Relaxed structures from a DFT study of BHOH adsorbed on Ru(0001)

They can include metastable forms and reference structures, such as a clean host or a free molecule. Learned potentials proposed many of the starting structures, and made any amorphous part.

A slab (BH2ORu64), relaxed in rev-vdW-DF2 with the first 32 atoms held:
68
Lattice="10.8425 0 0 -5.4212 9.3898 0 0 0 22.5" pbc="T T F"
Ru 0 1.565 6
Ru 2.711 1.565 6
Ru 5.421 1.565 6
Ru 8.132 1.565 6
Ru -1.355 3.912 6
Ru 1.355 3.912 6
Ru 4.066 3.912 6
Ru 6.777 3.912 6
Ru -2.711 6.26 6
Ru 0 6.26 6
Ru 2.711 6.26 6
Ru 5.421 6.26 6
Ru -4.066 8.607 6
Ru -1.355 8.607 6
Ru 1.355 8.607 6
Ru 4.066 8.607 6
Ru 1.355 0.783 8.138
Ru 4.066 0.783 8.138
Ru 6.777 0.783 8.138
Ru 9.487 0.783 8.138
Ru 0 3.13 8.138
Ru 2.711 3.13 8.138
Ru 5.421 3.13 8.138
Ru 8.132 3.13 8.138
Ru -1.355 5.477 8.138
Ru 1.355 5.477 8.138
Ru 4.066 5.477 8.138
Ru 6.777 5.477 8.138
Ru -2.711 7.825 8.138
Ru 0 7.825 8.138
Ru 2.711 7.825 8.138
Ru 5.421 7.825 8.138
Ru 2.719 1.55 10.255
Ru 0.016 1.566 10.265
Ru 5.42 1.568 10.264
Ru 8.14 1.562 10.269
Ru -1.352 3.908 10.277
Ru 1.354 3.916 10.257
Ru 4.08 3.913 10.26
Ru 6.787 3.909 10.276
Ru -2.704 6.253 10.27
Ru 0.011 6.254 10.274
Ru 2.717 6.254 10.265
Ru 5.425 6.254 10.274
Ru -4.054 8.607 10.269
Ru -1.355 8.606 10.264
Ru 1.362 8.606 10.267
Ru 4.072 8.607 10.267
Ru 6.764 0.782 12.332
Ru 9.504 0.785 12.332
Ru -0.02 3.133 12.33
Ru 5.452 3.137 12.331
Ru 8.133 3.118 12.333
Ru -1.347 5.48 12.331
Ru 1.349 5.489 12.33
Ru 4.08 5.491 12.33
Ru 6.776 5.479 12.332
Ru -2.708 7.808 12.332
Ru -0.004 7.836 12.329
Ru 2.711 7.824 12.329
Ru 5.428 7.832 12.328
Ru 1.316 0.752 12.377
Ru 4.109 0.755 12.379
Ru 2.709 3.163 12.402
B 2.762 1.711 13.902
H 2.721 3.231 14.068
O 2.706 1.352 15.214
H 2.765 0.392 15.36

A slab (BH2ORu64), relaxed in rev-vdW-DF2 with the first 32 atoms held:
68
Lattice="10.8425 0 0 -5.4212 9.3898 0 0 0 22.5" pbc="T T F"
Ru 0 1.565 6
Ru 2.711 1.565 6
Ru 5.421 1.565 6
Ru 8.132 1.565 6
Ru -1.355 3.912 6
Ru 1.355 3.912 6
Ru 4.066 3.912 6
Ru 6.777 3.912 6
Ru -2.711 6.26 6
Ru 0 6.26 6
Ru 2.711 6.26 6
Ru 5.421 6.26 6
Ru -4.066 8.607 6
Ru -1.355 8.607 6
Ru 1.355 8.607 6
Ru 4.066 8.607 6
Ru 1.355 0.783 8.138
Ru 4.066 0.783 8.138
Ru 6.777 0.783 8.138
Ru 9.487 0.783 8.138
Ru 0 3.13 8.138
Ru 2.711 3.13 8.138
Ru 5.421 3.13 8.138
Ru 8.132 3.13 8.138
Ru -1.355 5.477 8.138
Ru 1.355 5.477 8.138
Ru 4.066 5.477 8.138
Ru 6.777 5.477 8.138
Ru -2.711 7.825 8.138
Ru 0 7.825 8.138
Ru 2.711 7.825 8.138
Ru 5.421 7.825 8.138
Ru -1.347 3.912 10.25
Ru 4.06 3.915 10.249
Ru 0.006 1.564 10.265
Ru 2.72 1.563 10.265
Ru 5.427 1.551 10.26
Ru 8.13 1.566 10.27
Ru 1.363 3.907 10.279
Ru 6.792 3.914 10.261
Ru -2.705 6.253 10.276
Ru 0.006 6.257 10.271
Ru 2.719 6.257 10.279
Ru 5.428 6.252 10.265
Ru -4.063 8.605 10.266
Ru -1.348 8.606 10.275
Ru 1.36 8.601 10.255
Ru 4.07 8.602 10.265
Ru 1.36 0.787 12.329
Ru 4.05 0.756 12.334
Ru 9.497 0.777 12.328
Ru -0.009 3.121 12.327
Ru 2.693 3.125 12.33
Ru -1.356 5.478 12.332
Ru 1.362 5.473 12.333
Ru 4.06 5.494 12.329
Ru 6.793 5.505 12.335
Ru -2.715 7.827 12.327
Ru -0.002 7.823 12.332
Ru 2.715 7.834 12.328
Ru 5.42 7.818 12.329
Ru 6.802 0.778 12.368
Ru 5.41 3.136 12.401
Ru 8.145 3.106 12.375
B 6.629 2.478 13.968
H 5.332 3.191 14.081
O 6.922 2.274 15.276
H 7.775 1.829 15.424
